Relaxed structures from a DFT study of an adlayer of CN on Ru(10-11)

They can include metastable forms and reference structures, such as a clean host or a free molecule. Learned potentials proposed many of the starting structures, and made any amorphous part.

A slab (C4N4Ru56), relaxed in rev-vdW-DF2 with the first 28 atoms held:
64
Lattice="9.7555 0 0 -4.8777 9.4871 0 0 0 22.5" pbc="T T F"
Ru 3.493 0 6
Ru 8.371 1.355 6
Ru 3.493 2.711 6
Ru -1.385 4.066 6
Ru 3.493 5.421 6
Ru -1.385 6.777 6
Ru 3.493 8.132 6
Ru 0.866 0 6.343
Ru 5.743 1.355 6.343
Ru 0.866 2.711 6.343
Ru 5.744 4.066 6.343
Ru 0.866 5.421 6.343
Ru 5.744 6.777 6.343
Ru 0.866 8.132 6.343
Ru 7.241 0 8.058
Ru 2.363 1.355 8.058
Ru 7.241 2.711 8.058
Ru 2.363 4.066 8.058
Ru -2.515 5.421 8.058
Ru 2.363 6.777 8.058
Ru -2.515 8.132 8.058
Ru 4.614 0 8.401
Ru -0.264 1.355 8.401
Ru 4.614 2.711 8.401
Ru -0.264 4.066 8.401
Ru 4.614 5.421 8.401
Ru -0.264 6.777 8.401
Ru 4.614 8.132 8.401
Ru 1.242 0.008 10.121
Ru 6.096 1.361 10.104
Ru 6.122 4.072 10.079
Ru 1.253 5.405 10.089
Ru 1.239 8.14 10.149
Ru 1.23 2.725 10.165
Ru 6.104 6.773 10.163
Ru 8.346 2.714 10.449
Ru 3.462 6.771 10.447
Ru 3.464 1.351 10.48
Ru 3.5 4.059 10.482
Ru -1.383 5.437 10.472
Ru -1.423 8.155 10.47
Ru 3.491 9.486 10.471
Ru 0.122 1.347 12.154
Ru 5.085 2.708 12.168
Ru 0.127 4.088 12.177
Ru 5.031 5.432 12.179
Ru 0.148 6.781 12.152
Ru 5.021 8.107 12.159
Ru 5.022 0.015 12.27
Ru 7.27 1.285 12.525
Ru 2.379 2.817 12.502
Ru 7.237 4.115 12.467
Ru 2.317 5.354 12.479
Ru -2.505 6.68 12.498
Ru 2.374 8.207 12.506
Ru -2.597 9.474 12.581
C 4.002 6.778 13.346
C 4.072 1.47 13.396
C -1.094 2.925 13.369
C -0.779 8.031 13.413
N 8.775 1.764 13.907
N 2.857 6.766 13.928
N 2.915 1.485 13.952
N -1.938 8.003 13.96

A slab (C5N5Ru56), relaxed in rev-vdW-DF2 with the first 28 atoms held:
66
Lattice="9.7555 0 0 -4.8777 9.4871 0 0 0 22.5" pbc="T T F"
Ru 3.493 0 6
Ru 8.371 1.355 6
Ru 3.493 2.711 6
Ru -1.385 4.066 6
Ru 3.493 5.421 6
Ru -1.385 6.777 6
Ru 3.493 8.132 6
Ru 0.866 0 6.343
Ru 5.743 1.355 6.343
Ru 0.866 2.711 6.343
Ru 5.744 4.066 6.343
Ru 0.866 5.421 6.343
Ru 5.744 6.777 6.343
Ru 0.866 8.132 6.343
Ru 7.241 0 8.058
Ru 2.363 1.355 8.058
Ru 7.241 2.711 8.058
Ru 2.363 4.066 8.058
Ru -2.515 5.421 8.058
Ru 2.363 6.777 8.058
Ru -2.515 8.132 8.058
Ru 4.614 0 8.401
Ru -0.264 1.355 8.401
Ru 4.614 2.711 8.401
Ru -0.264 4.066 8.401
Ru 4.614 5.421 8.401
Ru -0.264 6.777 8.401
Ru 4.614 8.132 8.401
Ru 1.264 0.01 10.078
Ru 6.14 1.352 10.078
Ru 1.243 2.7 10.122
Ru 6.125 4.067 10.143
Ru 1.241 5.425 10.132
Ru 6.123 6.782 10.142
Ru 1.244 8.15 10.123
Ru 8.395 0.003 10.46
Ru 3.516 1.361 10.462
Ru 8.357 2.717 10.457
Ru 3.466 4.078 10.459
Ru -1.402 5.424 10.481
Ru 3.468 6.767 10.46
Ru -1.397 8.126 10.456
Ru 5.045 2.718 12.147
Ru 5.041 8.136 12.147
Ru 5.047 0.011 12.158
Ru 0.173 1.357 12.157
Ru 0.118 4.042 12.257
Ru 4.978 5.426 12.262
Ru 0.117 6.812 12.257
Ru 2.346 0.078 12.469
Ru 7.226 1.281 12.467
Ru 2.379 2.631 12.476
Ru 2.38 8.217 12.481
Ru 7.208 4.078 12.603
Ru 2.312 5.423 12.585
Ru -2.546 6.768 12.598
C -0.833 2.576 13.402
C 4.082 3.958 13.407
C 4.082 6.894 13.408
C -0.831 8.271 13.403
C -0.73 5.427 13.476
N 7.781 2.571 13.982
N 2.929 3.935 13.968
N -1.879 5.426 14.046
N 2.928 6.911 13.97
N -1.974 8.276 13.98

A slab (C5N5Ru56), relaxed in rev-vdW-DF2 with the first 28 atoms held:
66
Lattice="9.7555 0 0 -4.8777 9.4871 0 0 0 22.5" pbc="T T F"
Ru 3.493 0 6
Ru 8.371 1.355 6
Ru 3.493 2.711 6
Ru -1.385 4.066 6
Ru 3.493 5.421 6
Ru -1.385 6.777 6
Ru 3.493 8.132 6
Ru 0.866 0 6.343
Ru 5.743 1.355 6.343
Ru 0.866 2.711 6.343
Ru 5.744 4.066 6.343
Ru 0.866 5.421 6.343
Ru 5.744 6.777 6.343
Ru 0.866 8.132 6.343
Ru 7.241 0 8.058
Ru 2.363 1.355 8.058
Ru 7.241 2.711 8.058
Ru 2.363 4.066 8.058
Ru -2.515 5.421 8.058
Ru 2.363 6.777 8.058
Ru -2.515 8.132 8.058
Ru 4.614 0 8.401
Ru -0.264 1.355 8.401
Ru 4.614 2.711 8.401
Ru -0.264 4.066 8.401
Ru 4.614 5.421 8.401
Ru -0.264 6.777 8.401
Ru 4.614 8.132 8.401
Ru 1.247 0.018 10.118
Ru 6.138 1.347 10.092
Ru 1.245 2.719 10.126
Ru 6.124 4.066 10.127
Ru 1.262 5.438 10.094
Ru 6.118 6.768 10.116
Ru 1.238 8.135 10.172
Ru 3.507 1.37 10.45
Ru -1.373 5.416 10.45
Ru -1.422 8.13 10.439
Ru 8.365 0.002 10.484
Ru 8.353 2.697 10.461
Ru 3.475 4.084 10.46
Ru 3.486 6.782 10.485
Ru 5.043 2.716 12.132
Ru 0.166 4.072 12.133
Ru 0.141 6.794 12.155
Ru 0.142 9.481 12.154
Ru 0.122 1.393 12.269
Ru 4.997 5.395 12.267
Ru 5.004 8.136 12.263
Ru 2.368 0.073 12.487
Ru 2.392 2.595 12.476
Ru 7.272 4.188 12.479
Ru -2.512 6.705 12.483
Ru 7.166 1.367 12.584
Ru 2.288 5.408 12.586
Ru 2.334 8.133 12.625
C -0.877 8.137 13.329
C -0.815 2.859 13.4
C 4.06 3.925 13.399
C 8.998 0.035 13.473
C 4.125 6.754 13.476
N -2.007 8.13 13.939
N 7.846 0.03 14.034
N 7.789 2.88 13.965
N 2.911 3.901 13.968
N 2.97 6.752 14.031

A slab (C5N5Ru56), relaxed in rev-vdW-DF2 with the first 28 atoms held:
66
Lattice="9.7555 0 0 -4.8777 9.4871 0 0 0 22.5" pbc="T T F"
Ru 3.493 0 6
Ru 8.371 1.355 6
Ru 3.493 2.711 6
Ru -1.385 4.066 6
Ru 3.493 5.421 6
Ru -1.385 6.777 6
Ru 3.493 8.132 6
Ru 0.866 0 6.343
Ru 5.743 1.355 6.343
Ru 0.866 2.711 6.343
Ru 5.744 4.066 6.343
Ru 0.866 5.421 6.343
Ru 5.744 6.777 6.343
Ru 0.866 8.132 6.343
Ru 7.241 0 8.058
Ru 2.363 1.355 8.058
Ru 7.241 2.711 8.058
Ru 2.363 4.066 8.058
Ru -2.515 5.421 8.058
Ru 2.363 6.777 8.058
Ru -2.515 8.132 8.058
Ru 4.614 0 8.401
Ru -0.264 1.355 8.401
Ru 4.614 2.711 8.401
Ru -0.264 4.066 8.401
Ru 4.614 5.421 8.401
Ru -0.264 6.777 8.401
Ru 4.614 8.132 8.401
Ru 1.256 -0.001 10.078
Ru 1.222 2.709 10.124
Ru 6.119 4.069 10.124
Ru 1.22 5.428 10.125
Ru 1.259 8.14 10.08
Ru 6.111 1.355 10.156
Ru 6.109 6.784 10.158
Ru 8.383 0.012 10.461
Ru 3.47 1.361 10.453
Ru 8.335 2.724 10.472
Ru 3.47 4.068 10.468
Ru -1.419 5.412 10.474
Ru 3.47 6.769 10.454
Ru -1.371 8.129 10.46
Ru 5.054 0.001 12.148
Ru 5.049 8.141 12.146
Ru 0.156 1.349 12.153
Ru 5.001 2.668 12.225
Ru 5.001 5.473 12.225
Ru 0.153 6.794 12.154
Ru 0.099 4.072 12.254
Ru 7.271 1.251 12.498
Ru -2.482 6.885 12.501
Ru 2.343 8.19 12.48
Ru -2.535 9.433 12.475
Ru 2.348 2.751 12.564
Ru 7.19 4.07 12.607
Ru 2.35 5.385 12.557
C 4.038 1.167 13.39
C -0.77 2.585 13.42
C -0.771 5.559 13.424
C 4.041 6.967 13.39
C 3.637 4.067 13.457
N 4.826 4.069 13.907
N 2.909 1.291 13.978
N 7.826 2.582 13.965
N -1.93 5.557 13.969
N 2.911 6.844 13.976

A slab (C5N5Ru56), relaxed in rev-vdW-DF2 with the first 28 atoms held:
66
Lattice="9.7555 0 0 -4.8777 9.4871 0 0 0 22.5" pbc="T T F"
Ru 3.493 0 6
Ru 8.371 1.355 6
Ru 3.493 2.711 6
Ru -1.385 4.066 6
Ru 3.493 5.421 6
Ru -1.385 6.777 6
Ru 3.493 8.132 6
Ru 0.866 0 6.343
Ru 5.743 1.355 6.343
Ru 0.866 2.711 6.343
Ru 5.744 4.066 6.343
Ru 0.866 5.421 6.343
Ru 5.744 6.777 6.343
Ru 0.866 8.132 6.343
Ru 7.241 0 8.058
Ru 2.363 1.355 8.058
Ru 7.241 2.711 8.058
Ru 2.363 4.066 8.058
Ru -2.515 5.421 8.058
Ru 2.363 6.777 8.058
Ru -2.515 8.132 8.058
Ru 4.614 0 8.401
Ru -0.264 1.355 8.401
Ru 4.614 2.711 8.401
Ru -0.264 4.066 8.401
Ru 4.614 5.421 8.401
Ru -0.264 6.777 8.401
Ru 4.614 8.132 8.401
Ru 1.242 0.007 10.129
Ru 6.114 1.364 10.142
Ru 1.243 2.728 10.075
Ru 6.119 4.053 10.111
Ru 1.216 5.425 10.143
Ru 1.256 8.126 10.093
Ru 6.112 6.786 10.151
Ru -1.429 5.418 10.449
Ru 3.471 1.375 10.456
Ru -1.377 2.705 10.46
Ru 3.485 4.071 10.478
Ru 3.472 6.776 10.484
Ru -1.377 8.135 10.45
Ru 3.469 9.473 10.455
Ru 5.047 0.005 12.124
Ru 0.145 1.351 12.131
Ru 5.008 2.693 12.25
Ru 0.148 4.076 12.157
Ru 0.129 6.783 12.164
Ru 5.022 5.428 12.253
Ru 4.999 8.168 12.261
Ru 7.268 1.456 12.485
Ru 2.307 2.732 12.546
Ru 7.256 3.993 12.488
Ru -2.499 6.871 12.503
Ru -2.49 9.399 12.478
Ru 2.359 5.393 12.576
Ru 2.288 8.12 12.593
C -0.858 5.448 13.335
C 8.95 0.151 13.416
C 4.05 1.149 13.395
C 4.116 6.827 13.447
C 3.574 4.038 13.472
N 4.757 4.033 13.935
N -1.998 5.422 13.927
N 7.793 0.141 13.968
N 2.912 1.274 13.966
N 2.98 6.732 14.031

A slab (C7N7Ru56), relaxed in rev-vdW-DF2 with the first 28 atoms held:
70
Lattice="9.7555 0 0 -4.8777 9.4871 0 0 0 22.5" pbc="T T F"
Ru 3.493 0 6
Ru 8.371 1.355 6
Ru 3.493 2.711 6
Ru -1.385 4.066 6
Ru 3.493 5.421 6
Ru -1.385 6.777 6
Ru 3.493 8.132 6
Ru 0.866 0 6.343
Ru 5.743 1.355 6.343
Ru 0.866 2.711 6.343
Ru 5.744 4.066 6.343
Ru 0.866 5.421 6.343
Ru 5.744 6.777 6.343
Ru 0.866 8.132 6.343
Ru 7.241 0 8.058
Ru 2.363 1.355 8.058
Ru 7.241 2.711 8.058
Ru 2.363 4.066 8.058
Ru -2.515 5.421 8.058
Ru 2.363 6.777 8.058
Ru -2.515 8.132 8.058
Ru 4.614 0 8.401
Ru -0.264 1.355 8.401
Ru 4.614 2.711 8.401
Ru -0.264 4.066 8.401
Ru 4.614 5.421 8.401
Ru -0.264 6.777 8.401
Ru 4.614 8.132 8.401
Ru 1.261 0.004 10.1
Ru 6.139 1.36 10.1
Ru 1.261 2.715 10.1
Ru 6.139 4.07 10.101
Ru 1.261 5.426 10.1
Ru 6.139 6.781 10.1
Ru 1.261 8.137 10.101
Ru 8.37 0.003 10.454
Ru 3.493 1.358 10.454
Ru -1.385 2.713 10.454
Ru 3.492 4.069 10.453
Ru -1.385 5.424 10.453
Ru 3.492 6.779 10.453
Ru -1.385 8.134 10.454
Ru 5.014 0.008 12.241
Ru 0.137 1.363 12.241
Ru 5.014 2.717 12.241
Ru 0.136 4.074 12.241
Ru 5.014 5.429 12.241
Ru 0.137 6.784 12.241
Ru 5.014 8.139 12.241
Ru 2.357 0.006 12.555
Ru 7.234 1.361 12.555
Ru 2.357 2.716 12.555
Ru 7.235 4.072 12.555
Ru 2.357 5.427 12.555
Ru -2.521 6.782 12.555
Ru 2.357 8.137 12.555
C 8.991 0.008 13.441
C 4.113 1.363 13.442
C -0.764 2.719 13.441
C 4.114 4.074 13.44
C -0.765 5.43 13.442
C 4.113 6.785 13.442
C -0.764 8.14 13.44
N 7.842 0.007 14.014
N 2.964 1.363 14.015
N 7.842 2.719 14.014
N 2.964 4.074 14.013
N -1.914 5.429 14.015
N 2.964 6.784 14.015
N -1.914 8.14 14.013

A slab (C7N7Ru56), relaxed in rev-vdW-DF2 with the first 28 atoms held:
70
Lattice="9.7555 0 0 -4.8777 9.4871 0 0 0 22.5" pbc="T T F"
Ru 3.493 0 6
Ru 8.371 1.355 6
Ru 3.493 2.711 6
Ru -1.385 4.066 6
Ru 3.493 5.421 6
Ru -1.385 6.777 6
Ru 3.493 8.132 6
Ru 0.866 0 6.343
Ru 5.743 1.355 6.343
Ru 0.866 2.711 6.343
Ru 5.744 4.066 6.343
Ru 0.866 5.421 6.343
Ru 5.744 6.777 6.343
Ru 0.866 8.132 6.343
Ru 7.241 0 8.058
Ru 2.363 1.355 8.058
Ru 7.241 2.711 8.058
Ru 2.363 4.066 8.058
Ru -2.515 5.421 8.058
Ru 2.363 6.777 8.058
Ru -2.515 8.132 8.058
Ru 4.614 0 8.401
Ru -0.264 1.355 8.401
Ru 4.614 2.711 8.401
Ru -0.264 4.066 8.401
Ru 4.614 5.421 8.401
Ru -0.264 6.777 8.401
Ru 4.614 8.132 8.401
Ru 1.255 0.006 10.105
Ru 6.128 1.367 10.124
Ru 1.242 2.718 10.076
Ru 6.143 4.069 10.092
Ru 1.242 5.423 10.075
Ru 6.127 6.773 10.124
Ru 1.256 8.135 10.106
Ru 3.492 4.069 10.446
Ru 8.363 0.006 10.457
Ru 3.481 1.36 10.454
Ru -1.391 2.713 10.459
Ru -1.389 5.423 10.46
Ru 3.48 6.776 10.454
Ru -1.393 8.131 10.457
Ru 0.129 1.343 12.242
Ru 5.025 2.729 12.233
Ru 0.142 4.072 12.226
Ru 5.022 5.416 12.23
Ru 0.129 6.801 12.244
Ru 5.016 8.149 12.238
Ru 0.139 9.485 12.239
Ru 2.37 2.729 12.52
Ru 2.37 5.414 12.519
Ru 2.357 0.024 12.574
Ru 7.233 1.339 12.571
Ru 7.248 4.074 12.55
Ru -2.522 6.8 12.572
Ru 2.358 8.118 12.575
C 4.106 1.341 13.41
C -0.751 2.708 13.434
C 3.573 4.072 13.433
C -0.75 5.439 13.438
C 4.111 6.804 13.411
C 8.995 0.001 13.458
C -0.761 8.146 13.457
N 4.743 4.07 13.935
N 2.985 1.43 14.025
N 7.851 2.717 13.998
N -1.903 5.43 14.004
N 2.987 6.715 14.023
N -1.91 8.155 14.03
N 2.969 9.479 14.032

A slab (C7N7Ru56), relaxed in rev-vdW-DF2 with the first 28 atoms held:
70
Lattice="9.7555 0 0 -4.8777 9.4871 0 0 0 22.5" pbc="T T F"
Ru 3.493 0 6
Ru 8.371 1.355 6
Ru 3.493 2.711 6
Ru -1.385 4.066 6
Ru 3.493 5.421 6
Ru -1.385 6.777 6
Ru 3.493 8.132 6
Ru 0.866 0 6.343
Ru 5.743 1.355 6.343
Ru 0.866 2.711 6.343
Ru 5.744 4.066 6.343
Ru 0.866 5.421 6.343
Ru 5.744 6.777 6.343
Ru 0.866 8.132 6.343
Ru 7.241 0 8.058
Ru 2.363 1.355 8.058
Ru 7.241 2.711 8.058
Ru 2.363 4.066 8.058
Ru -2.515 5.421 8.058
Ru 2.363 6.777 8.058
Ru -2.515 8.132 8.058
Ru 4.614 0 8.401
Ru -0.264 1.355 8.401
Ru 4.614 2.711 8.401
Ru -0.264 4.066 8.401
Ru 4.614 5.421 8.401
Ru -0.264 6.777 8.401
Ru 4.614 8.132 8.401
Ru 1.246 0.008 10.066
Ru 6.124 1.355 10.065
Ru 1.232 2.704 10.098
Ru 6.123 4.059 10.133
Ru 1.251 5.426 10.107
Ru 6.122 6.791 10.13
Ru 1.232 8.147 10.1
Ru 8.367 0.003 10.454
Ru 3.49 1.357 10.454
Ru 8.354 2.708 10.461
Ru 3.473 4.064 10.455
Ru -1.401 5.424 10.46
Ru 3.475 6.783 10.456
Ru -1.402 8.138 10.46
Ru 5.033 0.014 12.218
Ru 0.153 1.351 12.216
Ru 5.012 2.724 12.23
Ru 0.129 4.097 12.242
Ru 5.017 5.428 12.234
Ru 0.131 6.756 12.242
Ru 5.014 8.13 12.231
Ru 2.38 0.023 12.517
Ru 7.259 1.349 12.514
Ru 2.369 2.712 12.543
Ru 2.369 8.137 12.543
Ru 7.234 4.072 12.593
Ru 2.356 5.427 12.594
Ru -2.521 6.778 12.589
C 3.573 1.372 13.444
C -0.751 2.745 13.409
C 4.121 4.099 13.425
C 4.118 6.755 13.427
C -0.754 8.109 13.404
C 3.567 9.482 13.441
C -0.756 5.428 13.472
N 9.625 0.009 13.918
N 4.752 1.356 13.921
N 7.874 2.651 14.007
N 2.994 4.02 14.033
N -1.903 5.428 14.048
N 2.994 6.835 14.038
N -1.885 8.204 14.003

A slab (C7N7Ru56), relaxed in rev-vdW-DF2 with the first 28 atoms held:
70
Lattice="9.7555 0 0 -4.8777 9.4871 0 0 0 22.5" pbc="T T F"
Ru 3.493 0 6
Ru 8.371 1.355 6
Ru 3.493 2.711 6
Ru -1.385 4.066 6
Ru 3.493 5.421 6
Ru -1.385 6.777 6
Ru 3.493 8.132 6
Ru 0.866 0 6.343
Ru 5.743 1.355 6.343
Ru 0.866 2.711 6.343
Ru 5.744 4.066 6.343
Ru 0.866 5.421 6.343
Ru 5.744 6.777 6.343
Ru 0.866 8.132 6.343
Ru 7.241 0 8.058
Ru 2.363 1.355 8.058
Ru 7.241 2.711 8.058
Ru 2.363 4.066 8.058
Ru -2.515 5.421 8.058
Ru 2.363 6.777 8.058
Ru -2.515 8.132 8.058
Ru 4.614 0 8.401
Ru -0.264 1.355 8.401
Ru 4.614 2.711 8.401
Ru -0.264 4.066 8.401
Ru 4.614 5.421 8.401
Ru -0.264 6.777 8.401
Ru 4.614 8.132 8.401
Ru 1.232 0.009 10.096
Ru 6.108 1.354 10.098
Ru 1.259 2.713 10.095
Ru 6.117 4.07 10.079
Ru 1.24 5.425 10.147
Ru 6.117 6.781 10.081
Ru 1.257 8.137 10.095
Ru -1.39 8.136 10.45
Ru 8.355 0.005 10.461
Ru 3.475 1.355 10.46
Ru -1.39 2.711 10.45
Ru 3.481 4.07 10.463
Ru -1.405 5.423 10.454
Ru 3.48 6.778 10.462
Ru 0.142 1.394 12.239
Ru 5.022 2.732 12.223
Ru 0.149 4.046 12.229
Ru 5.001 5.426 12.243
Ru 0.151 6.809 12.232
Ru 5.024 8.123 12.223
Ru 0.141 9.46 12.234
Ru 7.25 1.387 12.532
Ru 7.251 4.074 12.537
Ru -2.506 6.78 12.541
Ru -2.506 9.463 12.531
Ru 2.373 2.705 12.571
Ru 2.357 5.424 12.589
Ru 2.373 8.152 12.571
C 4.13 1.375 13.399
C -0.77 5.426 13.368
C 4.128 9.48 13.403
C -1.32 2.724 13.463
C 4.137 4.077 13.458
C 4.136 6.78 13.454
C -1.32 8.128 13.466
N -0.14 2.719 13.946
N -0.139 8.132 13.946
N 7.878 0.069 14.009
N 3 1.299 14.003
N 2.985 4.061 14.023
N -1.87 5.427 14.027
N 2.983 6.795 14.018

A slab (C9N9Ru56), relaxed in rev-vdW-DF2 with the first 28 atoms held:
74
Lattice="9.7555 0 0 -4.8777 9.4871 0 0 0 22.5" pbc="T T F"
Ru 3.493 0 6
Ru 8.371 1.355 6
Ru 3.493 2.711 6
Ru -1.385 4.066 6
Ru 3.493 5.421 6
Ru -1.385 6.777 6
Ru 3.493 8.132 6
Ru 0.866 0 6.343
Ru 5.743 1.355 6.343
Ru 0.866 2.711 6.343
Ru 5.744 4.066 6.343
Ru 0.866 5.421 6.343
Ru 5.744 6.777 6.343
Ru 0.866 8.132 6.343
Ru 7.241 0 8.058
Ru 2.363 1.355 8.058
Ru 7.241 2.711 8.058
Ru 2.363 4.066 8.058
Ru -2.515 5.421 8.058
Ru 2.363 6.777 8.058
Ru -2.515 8.132 8.058
Ru 4.614 0 8.401
Ru -0.264 1.355 8.401
Ru 4.614 2.711 8.401
Ru -0.264 4.066 8.401
Ru 4.614 5.421 8.401
Ru -0.264 6.777 8.401
Ru 4.614 8.132 8.401
Ru 1.236 0.006 10.086
Ru 6.121 1.36 10.148
Ru 1.24 2.715 10.088
Ru 6.128 4.054 10.117
Ru 1.242 5.446 10.129
Ru 6.119 6.76 10.128
Ru 1.252 8.154 10.118
Ru -1.396 5.399 10.448
Ru 3.482 6.802 10.45
Ru 8.363 0.009 10.466
Ru 3.461 1.356 10.453
Ru -1.391 2.707 10.468
Ru 3.472 4.075 10.468
Ru -1.405 8.13 10.468
Ru 5.018 2.714 12.15
Ru 5.017 0.009 12.151
Ru 0.139 1.361 12.221
Ru 0.109 4.09 12.203
Ru 5.013 5.426 12.16
Ru 0.135 6.782 12.162
Ru 4.986 8.122 12.2
Ru 2.373 -0.001 12.485
Ru 2.375 2.721 12.487
Ru 7.244 1.362 12.625
Ru 7.216 4.099 12.646
Ru 2.376 5.381 12.585
Ru -2.501 6.831 12.586
Ru 2.338 8.107 12.644
C 3.653 1.359 13.319
C 9.036 0 13.445
C -0.722 2.723 13.442
C -0.784 5.477 13.387
C 4.099 6.734 13.387
N 4.816 1.361 13.837
C 5.386 4.189 13.863
C 0.506 8.013 13.863
N 7.911 0.012 14.045
N 7.911 2.713 14.046
C 2.175 4.136 14.109
N -1.85 5.493 14.076
N 3.031 6.718 14.075
C -2.702 8.075 14.111
N 2.138 3.204 14.856
N -2.738 9.004 14.861
N 5.154 4.158 15.028
N 0.279 8.053 15.029

A slab (C9N9Ru56), relaxed in rev-vdW-DF2 with the first 28 atoms held:
74
Lattice="9.7555 0 0 -4.8777 9.4871 0 0 0 22.5" pbc="T T F"
Ru 3.493 0 6
Ru 8.371 1.355 6
Ru 3.493 2.711 6
Ru -1.385 4.066 6
Ru 3.493 5.421 6
Ru -1.385 6.777 6
Ru 3.493 8.132 6
Ru 0.866 0 6.343
Ru 5.743 1.355 6.343
Ru 0.866 2.711 6.343
Ru 5.744 4.066 6.343
Ru 0.866 5.421 6.343
Ru 5.744 6.777 6.343
Ru 0.866 8.132 6.343
Ru 7.241 0 8.058
Ru 2.363 1.355 8.058
Ru 7.241 2.711 8.058
Ru 2.363 4.066 8.058
Ru -2.515 5.421 8.058
Ru 2.363 6.777 8.058
Ru -2.515 8.132 8.058
Ru 4.614 0 8.401
Ru -0.264 1.355 8.401
Ru 4.614 2.711 8.401
Ru -0.264 4.066 8.401
Ru 4.614 5.421 8.401
Ru -0.264 6.777 8.401
Ru 4.614 8.132 8.401
Ru 1.238 0.003 10.103
Ru 6.117 1.366 10.142
Ru 1.242 2.706 10.086
Ru 6.127 4.057 10.127
Ru 1.238 5.441 10.127
Ru 6.11 6.772 10.105
Ru 1.259 8.151 10.108
Ru 3.459 1.366 10.448
Ru -1.406 8.122 10.442
Ru 8.362 0.009 10.47
Ru -1.387 2.704 10.464
Ru 3.47 4.083 10.47
Ru -1.402 5.424 10.457
Ru 3.48 6.801 10.452
Ru 5.019 2.72 12.126
Ru 0.121 1.363 12.226
Ru 0.11 4.07 12.201
Ru 5.006 5.419 12.172
Ru 0.157 6.769 12.187
Ru 5.007 8.118 12.223
Ru 0.146 9.479 12.199
Ru 2.374 2.712 12.488
Ru -2.474 6.801 12.522
Ru 7.233 1.369 12.618
Ru 2.379 5.371 12.585
Ru 2.363 8.12 12.573
Ru 2.385 0.001 12.664
Ru 7.209 4.103 12.668
C 3.696 1.411 13.368
C -0.733 5.412 13.411
C 4.09 6.745 13.403
C -1.189 8.138 13.412
C 4.102 9.481 13.422
C -0.729 2.713 13.46
N 4.874 1.429 13.852
C 5.424 4.238 13.896
N -0.016 8.07 13.903
N 2.986 6.753 14.037
N 2.972 9.479 14.025
N 7.909 2.711 14.067
C 2.215 4.133 14.117
N -1.828 5.537 14.051
C -3.197 9.427 14.543
N 2.181 3.213 14.877
N 5.158 4.186 15.053
N -3.576 9.34 15.648

A slab (C9N9Ru56), relaxed in rev-vdW-DF2 with the first 28 atoms held:
74
Lattice="9.7555 0 0 -4.8777 9.4871 0 0 0 22.5" pbc="T T F"
Ru 3.493 0 6
Ru 8.371 1.355 6
Ru 3.493 2.711 6
Ru -1.385 4.066 6
Ru 3.493 5.421 6
Ru -1.385 6.777 6
Ru 3.493 8.132 6
Ru 0.866 0 6.343
Ru 5.743 1.355 6.343
Ru 0.866 2.711 6.343
Ru 5.744 4.066 6.343
Ru 0.866 5.421 6.343
Ru 5.744 6.777 6.343
Ru 0.866 8.132 6.343
Ru 7.241 0 8.058
Ru 2.363 1.355 8.058
Ru 7.241 2.711 8.058
Ru 2.363 4.066 8.058
Ru -2.515 5.421 8.058
Ru 2.363 6.777 8.058
Ru -2.515 8.132 8.058
Ru 4.614 0 8.401
Ru -0.264 1.355 8.401
Ru 4.614 2.711 8.401
Ru -0.264 4.066 8.401
Ru 4.614 5.421 8.401
Ru -0.264 6.777 8.401
Ru 4.614 8.132 8.401
Ru 1.234 2.715 10.091
Ru 1.23 5.433 10.103
Ru 6.112 6.773 10.098
Ru 1.25 8.157 10.136
Ru -3.655 9.471 10.085
Ru 6.117 1.365 10.156
Ru 6.117 4.067 10.152
Ru 8.36 0.02 10.453
Ru 3.471 1.35 10.48
Ru -1.398 2.718 10.467
Ru 3.455 4.063 10.457
Ru -1.399 5.425 10.469
Ru 3.474 6.783 10.466
Ru -1.387 8.107 10.46
Ru 5.014 5.417 12.128
Ru 0.105 1.366 12.197
Ru 5.021 2.735 12.161
Ru 0.152 4.052 12.221
Ru 0.129 6.828 12.221
Ru 5.021 8.124 12.161
Ru 0.141 9.459 12.177
Ru 2.373 0.044 12.514
Ru 2.384 2.698 12.518
Ru 2.379 5.423 12.484
Ru 7.251 4.085 12.632
Ru -2.518 6.811 12.562
Ru 2.409 8.086 12.609
Ru 7.219 1.347 12.659
C 3.662 4.072 13.334
C -0.706 5.411 13.409
C -1.298 8.251 13.444
C 4.094 9.47 13.377
C -0.702 2.715 13.462
N 4.828 4.14 13.844
C 5.45 1.38 13.866
C 5.495 7.083 13.906
N -0.143 8.135 13.938
N -1.818 5.479 14.024
C 2.236 1.202 14.114
N 7.927 2.741 14.057
C 2.355 6.81 14.124
N 3.039 9.441 14.086
N 2.185 2.153 14.839
N 2.279 5.888 14.878
N 5.122 1.381 15.009
N 5.404 6.982 15.085
